Relaxed structures: Fm-3m GeTe(100) on Pm-3m BaSnO3(100)

1 cell of GeTe(100) on 1 of BaSnO3(100), with [01-1] along [010]; the film is strained by −1.9% and −1.9% in the plane and +0.1% along its normal. The learned potential PET-MAD placed the film on the substrate, for up to three pairs of terminations. DFT then relaxed up to 6 Å on each side of the interface, with the rest of the substrate held and the rest of the film rigid, and the same atoms of each slab alone.

The interface (5 Ba, 8 Ge, 15 O, 5 Sn and 8 Te atoms), relaxed in r2SCAN+rVV10:
41
Lattice="4.1233 0 0 0 4.1233 0 0 0 56" pbc="T T F"
O 2.059 2.06 6.881
Ba 0.001 4.122 7.005
O 0 2.06 8.941
Sn 2.061 2.059 8.92
O 2.062 4.122 8.941
O 2.061 2.062 10.991
Ba 4.121 4.12 11.02
O 2.062 0 13.054
O 0 2.062 13.054
Sn 2.062 2.062 13.054
Ba 0 0 15.115
O 2.062 2.062 15.115
O 2.062 0 17.177
O 0 2.062 17.177
Sn 2.062 2.062 17.177
Ba 0 0 19.239
O 2.062 2.062 19.239
O 2.062 0 21.283
O 0 2.069 21.314
Sn 2.062 2.061 21.299
Ba 0.001 4.116 23.349
O 2.062 2.057 23.364
O 2.063 0.012 25.252
Sn 2.063 2.033 25.428
O 0.001 2.317 25.575
Ge 0.002 3.609 27.273
Te 2.063 2.052 28.322
Te 0.005 0.25 31.289
Ge 2.069 2.465 31.418
Ge 0.005 0.239 34.219
Te 2.067 2.3 34.219
Te 0.005 0.239 37.195
Ge 2.067 2.3 37.195
Ge 0.005 0.239 40.172
Te 2.067 2.3 40.172
Te 0.005 0.239 43.148
Ge 2.067 2.3 43.148
Te 2.07 2.234 46.144
Ge 4.12 0.3 46.267
Ge 2.066 2.44 48.924
Te 0.009 0.152 49.128

The strained slab of Fm-3m GeTe(100) alone (8 Ge and 8 Te atoms), relaxed in r2SCAN+rVV10:
16
Lattice="4.1233 0 0 0 4.1233 0 0 0 34.56" pbc="T T F"
Te 2.055 2.266 6.802
Ge 4.073 0.215 7.102
Ge 2.037 2.279 9.656
Te 0.008 0.21 9.854
Ge 0.006 0.216 12.817
Te 2.067 2.277 12.817
Te 0.006 0.216 15.794
Ge 2.067 2.277 15.794
Ge 0.006 0.216 18.77
Te 2.067 2.277 18.77
Te 0.006 0.216 21.747
Ge 2.067 2.277 21.747
Te 2.071 2.211 24.742
Ge 4.12 0.277 24.866
Ge 2.067 2.417 27.522
Te 0.01 0.129 27.726

The interface (5 Ba, 8 Ge, 15 O, 5 Sn and 8 Te atoms), relaxed in r2SCAN+rVV10:
41
Lattice="4.1233 0 0 0 4.1233 0 0 0 56" pbc="T T F"
Sn 2.06 2.06 6.828
O 4.122 2.059 6.809
O 2.064 4.122 6.809
Ba 4.122 4.12 8.8
O 2.062 2.061 8.854
O 0.001 2.061 10.91
Sn 2.062 2.06 10.916
O 2.064 4.122 10.911
Ba 0 0 12.97
O 2.062 2.062 12.97
O 2.062 0 15.032
O 0 2.062 15.032
Sn 2.062 2.062 15.032
Ba 0 0 17.094
O 2.062 2.062 17.094
O 2.062 0 19.155
O 0 2.062 19.155
Sn 2.062 2.062 19.155
O 2.061 2.055 21.225
Ba 0 4.119 21.181
Sn 2.061 2.057 23.279
O 4.123 2.053 23.299
O 2.061 4.112 23.285
Ba 4.122 0.053 25.241
O 2.061 1.966 25.372
Ge 2.06 2.645 27.316
Te 4.121 1.251 28.439
Te 2.054 3.585 31.41
Ge 4.12 1.656 31.535
Te 4.116 1.524 34.357
Ge 2.055 3.586 34.357
Ge 4.116 1.524 37.334
Te 2.055 3.586 37.334
Te 4.116 1.524 40.31
Ge 2.055 3.586 40.31
Ge 4.116 1.524 43.287
Te 2.055 3.586 43.287
Te 4.12 1.458 46.282
Ge 2.046 3.647 46.406
Ge 4.116 1.664 49.062
Te 2.059 3.499 49.266
